Relaxed structures: Fm-3m Ir(111) on P4/mmm MnIr(101)

4 cells of Ir(111) on 1 of MnIr(101), with [10-1] along [1-1-1]; the film is strained by +0.7% and −3.8% in the plane and +0.9% along its normal. The learned potential PET-MAD placed the film on the substrate, for up to three pairs of terminations. DFT then relaxed up to 6 Å on each side of the interface, with the rest of the substrate held and the rest of the film rigid, and the same atoms of each slab alone.

The interface (36 Ir and 12 Mn atoms), relaxed in r2SCAN+rVV10:
48
Lattice="5.2759 0 0 2.454 4.6704 0 0 0 38.4" pbc="T T F"
Mn 0.675 0.408 7.125
Ir 3.313 0.408 7.125
Ir 1.902 2.743 7.125
Mn 4.54 2.743 7.125
Mn 2.086 1.26 9.299
Ir 4.724 1.26 9.299
Ir 3.313 3.596 9.299
Mn 5.951 3.596 9.299
Mn 3.497 2.113 11.473
Ir 6.135 2.113 11.473
Ir 4.724 4.448 11.473
Mn 7.362 4.448 11.473
Mn 1.052 0.636 13.641
Ir 3.695 0.639 13.642
Ir 2.284 2.974 13.642
Mn 4.917 2.972 13.641
Mn 2.484 1.502 15.812
Ir 5.119 1.5 15.816
Ir 3.708 3.835 15.816
Mn 6.349 3.837 15.812
Mn 0.022 0.014 17.986
Ir 2.656 0.013 17.972
Ir 1.245 2.348 17.972
Mn 3.887 2.35 17.986
Ir 2.568 1.553 20.182
Ir 5.211 1.556 20.191
Ir 3.8 3.892 20.191
Ir 6.433 3.888 20.182
Ir 2.636 0.001 22.435
Ir 3.859 2.334 22.418
Ir 6.501 2.337 22.435
Ir 7.723 4.669 22.418
Ir 3.943 0.791 24.647
Ir 2.532 3.126 24.647
Ir 1.303 0.79 24.655
Ir 5.168 3.125 24.655
Ir 2.604 1.577 26.891
Ir 5.242 1.577 26.891
Ir 3.832 3.912 26.891
Ir 6.469 3.912 26.891
Ir 0.048 0.028 29.106
Ir 2.685 0.028 29.106
Ir 1.275 2.363 29.106
Ir 3.913 2.363 29.106
Ir 1.354 0.817 31.293
Ir 3.992 0.817 31.293
Ir 2.581 3.152 31.293
Ir 5.219 3.152 31.293

The slab of P4/mmm MnIr(101) alone (12 Ir and 12 Mn atoms), relaxed in r2SCAN+rVV10:
24
Lattice="5.2759 0 0 2.454 4.6704 0 0 0 24" pbc="T T F"
Mn 0.675 0.408 6.565
Ir 3.313 0.408 6.565
Ir 1.902 2.743 6.565
Mn 4.54 2.743 6.565
Mn 2.086 1.26 8.739
Ir 4.724 1.26 8.739
Ir 3.313 3.596 8.739
Mn 5.951 3.596 8.739
Mn 3.497 2.113 10.913
Ir 6.135 2.113 10.913
Ir 4.724 4.448 10.913
Mn 7.362 4.448 10.913
Mn 1.065 0.644 13.079
Ir 3.704 0.644 13.078
Ir 2.293 2.98 13.078
Mn 4.93 2.979 13.079
Ir 5.128 1.505 15.236
Ir 3.717 3.84 15.236
Mn 2.495 1.508 15.252
Mn 6.36 3.843 15.252
Ir 2.658 0.012 17.353
Ir 1.247 2.347 17.353
Mn 0.019 0.012 17.472
Mn 3.885 2.347 17.472

The strained slab of Fm-3m Ir(111) alone (24 Ir atoms), relaxed in r2SCAN+rVV10:
24
Lattice="5.2759 0 0 2.454 4.6704 0 0 0 25.6" pbc="T T F"
Ir 2.551 1.545 7.272
Ir 5.189 1.545 7.272
Ir 3.778 3.881 7.272
Ir 6.416 3.881 7.272
Ir 2.64 0.006 9.46
Ir 5.278 0.006 9.46
Ir 3.867 2.341 9.46
Ir 6.505 2.341 9.46
Ir 1.306 0.795 11.683
Ir 3.944 0.795 11.683
Ir 2.533 3.13 11.683
Ir 5.171 3.13 11.683
Ir 2.602 1.579 13.922
Ir 5.24 1.579 13.922
Ir 3.829 3.915 13.922
Ir 6.467 3.915 13.922
Ir 0.045 0.031 16.137
Ir 2.683 0.031 16.137
Ir 1.272 2.366 16.137
Ir 3.91 2.366 16.137
Ir 1.351 0.82 18.325
Ir 3.989 0.82 18.325
Ir 2.578 3.155 18.325
Ir 5.216 3.155 18.325
